Relaxed structures from a DFT study of the aqueous cleavage of the Si-N bond of Si(NH2)2F-NHSiH3 (a cluster model of silicon nitride) by H3PO4; 1 further explicit water

They can include metastable forms and fragments. Learned potentials proposed many of the starting structures.

The reactants' complex (1 F, 13 H, 3 N, 5 O, 1 P and 2 Si atoms, singlet), relaxed in B3LYP-D4 in a continuum of water:
25
pbc="F F F"
N -1.148 -0.516 -0.502
Si -0.852 0.934 0.525
N 0.324 0.411 1.627
F -2.316 1.221 1.125
N -0.367 2.278 -0.359
Si -1.272 3.599 -1.061
O 2.673 -0.546 0.304
P 2.337 -1.557 -0.905
O 1.846 -2.908 -0.183
O 3.621 -1.865 -1.597
O 1.195 -0.983 -1.712
O -0.625 -2.877 1.001
H -1.271 -1.385 0.06
H -1.952 -0.427 -1.134
H 0.733 1.111 2.249
H 0.152 -0.451 2.15
H 0.642 2.317 -0.535
H -1.033 4.865 -0.326
H -0.858 3.785 -2.472
H -2.707 3.245 -0.987
H 1.867 -0.183 0.754
H 0.948 -2.868 0.236
H -1.102 -3.711 0.863
H -0.271 -0.71 -1.086
H -0.562 -2.779 1.965

The products' complex (1 F, 13 H, 3 N, 5 O, 1 P and 2 Si atoms, singlet), relaxed in B3LYP-D4 in a continuum of water:
25
pbc="F F F"
N -1.78 -0.317 0.716
Si -1.322 1.103 -0.498
N -0.977 2.609 -1.645
F -2.464 2.01 0.24
N 1.762 -2.209 0.927
Si 1.58 -2.566 -0.779
O 2.254 0.42 1.292
P 0.968 1.33 1.511
O 0.217 1.191 0.08
O 1.422 2.744 1.675
O 0.054 0.738 2.552
O -1.678 0.236 -1.85
H -1.41 -1.233 0.441
H -2.789 -0.433 0.854
H -0.215 2.421 -2.306
H -0.7 3.439 -1.111
H 0.936 -2.413 1.497
H 1.503 -4.02 -1.082
H 2.748 -1.994 -1.488
H 0.329 -1.915 -1.226
H -1.343 -0.092 1.632
H 2.053 -0.572 1.171
H -1.918 -0.699 -1.773
H -1.792 2.877 -2.208
H 2.563 -2.657 1.381

An intermediate (1 F, 13 H, 3 N, 5 O, 1 P and 2 Si atoms, singlet), relaxed in B3LYP-D4 in a continuum of water:
25
pbc="F F F"
N -1.055 0.263 -1.972
Si 0.353 0.741 -0.724
N 1.888 1.215 0.329
F 0.957 1.691 -1.914
N -0.739 1.317 0.46
Si -2.471 1.351 0.633
O 1.031 -3.267 -1.312
P 0.277 -2.252 -0.315
O 0.896 -0.836 -0.75
O -1.174 -2.29 -0.677
O 0.685 -2.531 1.102
O 1.678 -0.528 2.617
H -1.741 0.996 -2.181
H -1.546 -0.588 -1.649
H 2.758 0.979 -0.16
H 1.896 0.686 1.225
H 1.29 -1.281 2.098
H -2.771 2.154 1.84
H -3.05 -0.007 0.785
H -3.104 1.972 -0.557
H -0.637 0.01 -2.874
H 0.967 -0.24 3.208
H 1.957 -3.438 -1.07
H 1.944 2.215 0.552
H -0.288 1.669 1.306

An intermediate (1 F, 13 H, 3 N, 5 O, 1 P and 2 Si atoms, singlet), relaxed in B3LYP-D4 in a continuum of water:
25
pbc="F F F"
N -0.936 -1.654 -0.959
Si -0.706 0.196 -0.349
N -2.157 -0.096 0.891
F -1.842 0.652 -1.516
N 0.68 0.419 -1.718
Si 2.402 0.088 -1.25
O -0.406 -0.453 3.09
P 0.834 -0.183 2.272
O 0.488 -0.439 0.738
O 1.165 1.401 2.306
O 2.085 -0.918 2.634
O -0.455 1.798 0.225
H -0.1 -2.058 -1.393
H -1.157 -2.285 -0.181
H -2.726 0.751 0.973
H -1.766 -0.293 1.834
H 0.603 1.4 -2.016
H 2.53 -1.35 -0.956
H 3.204 0.427 -2.45
H 2.769 0.972 -0.135
H -1.693 -1.75 -1.645
H 0.586 1.859 1.645
H -1.044 2.479 -0.125
H -2.805 -0.854 0.656
H 0.448 -0.107 -2.571

An intermediate (1 F, 13 H, 3 N, 5 O, 1 P and 2 Si atoms, singlet), relaxed in B3LYP-D4 in a continuum of water:
25
pbc="F F F"
N 0.307 -1.393 1.141
Si 0.221 -0.587 -0.39
N 1.433 -1.943 -1.166
F 1.474 0.473 -0.657
N -0.91 -0.818 -1.659
Si -2.389 0.051 -1.922
O -0.776 0.724 0.299
P -0.681 2.186 0.79
O -0.016 2.184 2.217
O 0.328 2.934 -0.2
O -1.964 2.918 0.822
O 1.877 0.436 2.604
H -0.481 -1.25 1.771
H 0.61 -2.364 1.19
H 1.018 -2.88 -1.218
H 1.72 -1.697 -2.12
H -0.731 -1.555 -2.339
H -2.175 1.499 -2.163
H -2.999 -0.535 -3.145
H -3.361 -0.092 -0.81
H 0.749 1.536 2.384
H 2.3 -2.037 -0.625
H 1.064 2.362 -0.494
H 1.945 0.186 3.538
H 1.438 -0.336 2.152

An intermediate (1 F, 13 H, 3 N, 5 O, 1 P and 2 Si atoms, singlet), relaxed in B3LYP-D4 in a continuum of water:
25
pbc="F F F"
N 0.348 1.82 -1.061
Si 0.858 0.223 -0.086
N 1.432 -1.495 0.641
F 2.48 0.649 -0.269
N 0.671 0.966 1.498
Si -0.74 0.999 2.472
O -2.42 -2.241 0.145
P -1.773 -1.314 -0.827
O -0.792 -0.314 -0.109
O -2.955 -0.363 -1.385
O -1.027 -1.923 -2.005
O 1.053 -0.564 -1.83
H 0.281 1.683 -2.074
H 1.02 2.578 -0.906
H 2.316 -1.394 1.149
H 1.572 -2.242 -0.047
H -2.661 0.268 -2.063
H -0.41 1.742 3.719
H -1.896 1.69 1.836
H -1.223 -0.351 2.874
H -0.563 2.163 -0.743
H 1.911 -0.949 -2.066
H 0.28 -1.221 -2.056
H 0.746 -1.844 1.316
H 1.491 1.434 1.878

An intermediate (1 F, 13 H, 3 N, 5 O, 1 P and 2 Si atoms, singlet), relaxed in B3LYP-D4 in a continuum of water:
25
pbc="F F F"
N -1.104 -0.796 2.031
Si -0.08 -0.091 0.515
N 0.811 1.094 1.825
F 1.065 -1.286 0.908
N 0.958 0.509 -0.862
Si 2.575 -0.071 -1.141
O -0.668 -0.385 -2.77
P -1.722 -1.088 -1.821
O -0.977 -1.296 -0.476
O -2.863 -0.017 -1.519
O -2.306 -2.303 -2.431
O -1.335 1.109 0.303
H -0.564 -0.886 2.898
H -1.924 -0.221 2.245
H 1.217 1.918 1.371
H 1.584 0.621 2.304
H -2.499 0.614 -0.83
H 3.153 0.731 -2.253
H 2.551 -1.494 -1.554
H 3.487 0.067 0.025
H -1.45 -1.734 1.811
H 0.061 0.035 -2.17
H -1.041 1.998 0.057
H 0.185 1.455 2.553
H 0.885 1.517 -1.02

An intermediate (1 F, 13 H, 3 N, 5 O, 1 P and 2 Si atoms, singlet), relaxed in B3LYP-D4 in a continuum of water:
25
pbc="F F F"
N -1.108 0.909 -0.48
Si 0.47 -0.072 -0.71
N 0.452 -1.635 0.038
F -0.15 -0.653 -2.174
N 1.739 0.786 -1.466
Si 2.026 0.942 -3.172
O -0.227 -0.164 3.009
P -1.578 -0.839 2.906
O -1.466 -2.12 1.963
O -2.453 0.22 2.031
O -2.292 -1.219 4.152
O 1 0.611 0.983
H -1.751 0.791 -1.271
H -0.915 1.916 -0.403
H 1.189 -1.824 0.719
H 0.387 -2.419 -0.61
H 2.426 1.248 -0.871
H 0.878 1.564 -3.878
H 2.318 -0.356 -3.83
H 3.211 1.823 -3.323
H -1.636 0.659 0.38
H 0.49 0.302 1.856
H 1.196 1.559 1.067
H -3.376 -0.052 1.892
H -0.829 -1.975 1.193

An intermediate (1 F, 13 H, 3 N, 5 O, 1 P and 2 Si atoms, singlet), relaxed in B3LYP-D4 in a continuum of water:
25
pbc="F F F"
N -1.416 -0.856 0.158
Si 0.513 -0.63 -0.028
N 0.126 0.494 -1.462
F 2.165 -0.304 -0.247
N 0.744 -2.303 -0.285
Si 2.249 -3.119 -0.594
O -1.945 1.943 -0.317
P -1.766 2.938 0.804
O -1.293 2.15 2.121
O -2.895 3.83 1.186
O -0.519 3.907 0.436
O 0.456 0.181 1.433
H -1.892 0.064 0.168
H -1.656 -1.333 1.033
H -0.66 1.412 1.927
H -0.249 -0.012 -2.274
H 0.244 3.434 0.063
H 3.224 -2.956 0.513
H 2.894 -2.661 -1.849
H 1.924 -4.561 -0.727
H -1.843 -1.402 -0.599
H -0.605 1.195 -1.18
H 1.315 0.502 1.748
H 0.952 1.006 -1.79
H -0.067 -2.918 -0.239
